Relaxed crystal structures

MgAs2O4 (P42/mbc), relaxed in HSE06:
{"group": "P4_2/mbc", "cell": {"a": 8.341, "c": 5.681}, "sites": [["Mg", "4d", 0, 0.5, 0.25], ["As", "8h", 0.1883, 0.1714, 0], ["O", "8g", 0.6856, 0.1856, 0.25], ["O", "8h", 0.1095, 0.6301, 0]]}

BeGa2O4 (Pnma), relaxed in HSE06:
{"group": "Pnma", "cell": {"a": 9.751, "b": 5.693, "c": 4.54}, "sites": [["Ga", "4a", 0, 0, 0], ["Ga", "4c", 0.2752, 0.25, 0.9905], ["Be", "4c", 0.0936, 0.25, 0.4317], ["O", "4c", 0.0919, 0.25, 0.7786], ["O", "4c", 0.438, 0.25, 0.2331], ["O", "8d", 0.1628, 0.0226, 0.2621]]}

BaSr2O2(O2) (I4/mmm), relaxed in HSE06:
{"group": "I4/mmm", "cell": {"a": 3.698, "c": 17.596}, "sites": [["Ba", "2a", 0, 0, 0], ["Sr", "4e", 0, 0, 0.3203], ["O", "4e", 0, 0, 0.1783], ["O", "4e", 0, 0, 0.459]]}

Tl2WO4 (Pnma), relaxed in r2SCAN:
{"group": "Pnma", "cell": {"a": 8.116, "b": 6.098, "c": 11.518}, "sites": [["Tl", "4c", 0.672, 0.25, 0.4379], ["Tl", "4c", 1.0097, 0.25, 0.7357], ["W", "4c", 0.1937, 0.25, 0.4291], ["O", "4c", -0.025, 0.25, 0.4162], ["O", "4c", 0.2533, 0.25, 0.5781], ["O", "8d", 0.2764, 0.0083, 0.3646]]}

Ra2HfO4 (I4/mmm), relaxed in HSE06:
{"group": "I4/mmm", "cell": {"a": 4.207, "c": 13.897}, "sites": [["Ra", "4e", 0, 0, 0.3527], ["Hf", "2a", 0, 0, 0], ["O", "4c", 0, 0.5, 0], ["O", "4e", 0, 0, 0.1511]]}

Ra2HfO4 (Pnma), relaxed in HSE06:
{"group": "Pnma", "cell": {"a": 7.998, "b": 6.423, "c": 11.326}, "sites": [["Ra", "4c", 0.6579, 0.25, 0.4461], ["Ra", "4c", 1.0002, 0.25, 0.7091], ["Hf", "4c", 0.2131, 0.25, 0.4226], ["O", "4c", 0.9721, 0.25, 0.4344], ["O", "4c", 0.311, 0.25, 0.5801], ["O", "8d", 0.3, 0.9954, 0.3515]]}

Ra2HfO4 (Pbam), relaxed in HSE06:
{"group": "Pbam", "cell": {"a": 6.628, "b": 10.839, "c": 3.474}, "sites": [["Hf", "2a", 0, 0, 0], ["Ra", "4h", 0.0624, 0.3228, 0.5], ["O", "4h", 0.1885, 0.0491, 0.5], ["O", "4g", 0.3738, 0.3267, 0]]}
